Relaxed surfaces of CaBeMnP2 (P21/c)

Miller indices refer to the conventional cell with roughly a = 6.7 Å, b = 7.8 Å, c = 6.7 Å, beta = 90.4°. A slab's termination, or an adsorbate's site, needn't be the most stable one. Unless it was free, the lattice is the bulk crystal's, which may come from another functional.

A (102) slab (16 Be, 16 Ca, 16 Mn and 32 P atoms), relaxed in r2SCAN:
80
Lattice="7.8336 0 0 0 15.0187 0 0 0 25.8293" pbc="T T F"
Mn 2.935 2.513 7.741
Mn 0.981 10.023 7.741
P 0.88 1.456 8.078
Be 6.864 2.501 8.114
P 3.037 8.966 8.078
Be 4.886 10.01 8.114
P 4.989 1.375 8.267
P 6.762 8.885 8.267
Ca 4.908 6.742 8.395
Ca 0.956 6.781 8.386
Ca 2.96 14.29 8.386
Ca 6.843 14.251 8.395
P 6.955 4.579 8.56
P 2.865 4.688 8.562
P 4.795 12.089 8.56
P 1.052 12.197 8.562
Be 0.999 3.574 9.287
Mn 4.882 3.556 9.311
Be 2.917 11.083 9.287
Mn 6.868 11.065 9.311
Mn 0.97 1.036 10.482
Be 4.921 1.036 10.55
Mn 2.946 8.545 10.482
Be 6.829 8.546 10.55
P 4.975 7.382 11.247
P 0.882 7.499 11.17
P 6.775 14.892 11.247
P 3.034 15.008 11.17
Ca 6.857 5.233 11.417
Ca 2.936 5.293 11.393
Ca 4.893 12.742 11.417
Ca 0.98 12.802 11.393
P 1.044 3.149 11.561
P 2.873 10.659 11.561
P 4.791 3.04 11.66
P 6.959 10.549 11.66
Be 2.897 2.012 12.284
Mn 6.856 1.992 12.308
Be 1.02 9.522 12.284
Mn 4.894 9.501 12.308
Mn 0.978 7.039 13.521
Be 4.937 7.018 13.546
Mn 2.939 14.549 13.521
Be 6.814 14.528 13.546
P 3.043 5.991 14.169
P 0.874 13.501 14.169
P 6.79 5.882 14.268
P 4.961 13.391 14.268
Ca 4.897 3.738 14.437
Ca 0.976 3.798 14.412
Ca 6.853 11.248 14.437
Ca 2.941 11.307 14.412
P 2.858 1.649 14.582
P 1.059 9.158 14.582
P 6.951 1.532 14.66
P 4.799 9.041 14.66
Be 1.004 0.485 15.28
Mn 4.887 0.486 15.348
Be 2.912 7.995 15.28
Mn 6.863 7.995 15.348
Mn 2.951 5.475 16.518
Be 6.834 5.457 16.543
Mn 0.965 12.984 16.518
Be 4.916 12.966 16.543
P 4.969 4.343 17.267
P 0.879 4.452 17.269
P 6.782 11.852 17.267
P 3.038 11.961 17.269
Ca 2.926 2.289 17.434
Ca 6.877 2.25 17.443
Ca 0.991 9.798 17.434
Ca 4.873 9.76 17.443
P 1.072 0.146 17.563
P 2.845 7.656 17.563
Be 0.969 6.53 17.716
Be 2.947 14.04 17.716
P 4.797 0.065 17.751
P 6.953 7.575 17.751
Mn 4.898 6.517 18.089
Mn 6.852 14.027 18.089

A (12-1) slab (32 Be, 32 Ca, 32 Mn and 64 P atoms), relaxed in r2SCAN:
160
Lattice="15.5621 0 0 3.9125 15.063 0 0 0 25.9061" pbc="T T F"
Mn 3.832 1.212 7.769
Mn 7.739 1.239 7.77
Mn 13.569 8.743 7.769
Mn 17.476 8.77 7.77
Be 11.681 1.235 8.122
Be 15.508 1.207 8.098
P 1.779 2.277 8.14
P 13.587 2.274 8.121
Be 9.683 8.738 8.098
Be 5.856 8.767 8.122
P 7.762 9.805 8.121
P 11.516 9.808 8.14
P 5.788 2.394 8.327
P 9.808 2.359 8.257
P 3.984 9.89 8.257
P 15.526 9.925 8.327
Ca 3.814 4.497 8.412
Ca 7.82 4.516 8.389
Ca 11.689 4.492 8.417
Ca 15.474 4.458 8.446
Ca 5.864 12.024 8.417
Ca 9.65 11.989 8.446
Ca 13.551 12.029 8.412
Ca 17.558 12.048 8.389
P 5.822 6.61 8.483
P 15.56 14.141 8.483
P 1.807 6.587 8.578
P 9.82 6.664 8.578
P 11.544 14.119 8.578
P 3.996 14.196 8.578
P 13.586 6.615 8.675
P 7.761 14.146 8.675
Be 5.768 0.153 9.315
Mn 9.695 0.172 9.297
Mn 13.596 0.163 9.334
Mn 3.87 7.703 9.297
Mn 7.772 7.695 9.334
Be 15.506 7.684 9.315
Be 1.917 0.166 9.352
Be 11.654 7.697 9.352
Mn 1.91 2.72 10.539
Be 9.687 2.69 10.539
Be 3.862 10.221 10.539
Mn 11.647 10.252 10.539
Be 5.841 2.731 10.581
Mn 13.575 2.705 10.564
Mn 7.75 10.237 10.564
Be 15.578 10.262 10.581
P 7.772 3.815 11.153
P 11.536 3.771 11.236
P 5.711 11.302 11.236
P 17.509 11.346 11.153
P 3.954 3.877 11.254
P 13.692 11.408 11.254
P 15.527 3.854 11.385
Ca 1.951 6.021 11.411
Ca 5.847 6.014 11.424
P 9.702 11.386 11.385
Ca 15.585 13.546 11.424
Ca 11.688 13.552 11.411
P 5.824 0.627 11.505
Ca 9.69 5.995 11.458
Ca 13.577 6.003 11.459
P 15.562 8.158 11.505
Ca 3.865 13.527 11.458
Ca 7.753 13.535 11.459
P 1.838 0.601 11.605
P 11.575 8.132 11.605
P 9.824 0.696 11.66
P 13.588 0.654 11.741
P 3.999 8.227 11.66
P 7.764 8.185 11.741
Mn 7.783 1.75 12.332
Be 15.52 1.738 12.304
Mn 3.876 1.754 12.314
Be 9.695 9.27 12.304
Mn 13.614 9.286 12.314
Mn 17.52 9.281 12.332
Be 11.672 1.761 12.373
Be 5.847 9.293 12.373
Be 3.875 4.245 13.533
Be 13.612 11.777 13.533
Mn 7.764 4.257 13.574
Mn 11.67 4.252 13.592
Be 15.589 4.269 13.602
Mn 5.846 11.784 13.592
Be 9.764 11.8 13.602
Mn 17.501 11.789 13.574
P 5.723 5.311 14.246
P 1.958 5.353 14.165
P 15.46 12.843 14.246
P 11.696 12.884 14.165
P 13.709 5.406 14.301
P 7.884 12.938 14.301
Ca 1.969 0.003 14.447
Ca 5.857 0.012 14.448
P 9.723 5.38 14.401
Ca 11.707 7.535 14.447
Ca 15.594 7.543 14.448
P 3.898 12.912 14.401
P 15.582 2.152 14.521
Ca 3.875 7.524 14.482
Ca 7.771 7.518 14.495
P 9.757 9.684 14.521
Ca 17.509 15.049 14.495
Ca 13.612 15.055 14.482
P 11.593 2.13 14.652
P 4.011 2.236 14.67
P 5.768 9.661 14.652
P 13.748 9.767 14.67
P 7.775 2.192 14.753
P 17.512 9.724 14.753
Mn 1.972 3.301 15.342
Be 9.706 3.276 15.325
Be 3.881 10.807 15.325
Mn 11.709 10.833 15.342
Be 5.86 3.317 15.367
Mn 13.637 3.286 15.367
Mn 7.812 10.818 15.367
Be 15.597 10.848 15.367
Mn 1.95 5.844 16.572
Mn 5.852 5.835 16.609
Be 13.63 5.841 16.554
Be 9.779 5.854 16.591
Be 3.954 13.385 16.591
Be 7.805 13.373 16.554
Mn 11.688 13.375 16.572
Mn 15.59 13.366 16.609
P 11.698 6.923 17.232
P 5.874 14.455 17.232
P 15.464 6.874 17.328
P 7.915 6.951 17.328
P 9.639 14.406 17.328
P 17.652 14.483 17.328
P 3.9 6.928 17.423
P 13.637 14.46 17.423
Ca 3.858 1.515 17.49
Ca 7.726 1.491 17.517
Ca 11.733 1.509 17.495
Ca 15.635 1.549 17.46
Ca 5.908 9.041 17.495
Ca 13.595 9.046 17.49
Ca 17.464 9.022 17.517
Ca 9.81 9.08 17.46
P 5.738 3.648 17.649
P 9.758 3.613 17.579
P 3.934 11.144 17.579
P 15.476 11.18 17.649
P 1.96 3.733 17.785
P 13.768 3.73 17.766
Be 3.866 4.772 17.784
Be 15.601 4.8 17.808
P 7.943 11.262 17.766
P 11.697 11.264 17.785
Be 9.776 12.331 17.808
Be 13.604 12.303 17.784
Mn 7.808 4.768 18.136
Mn 11.715 4.795 18.137
Mn 5.89 12.327 18.137
Mn 17.545 12.299 18.136
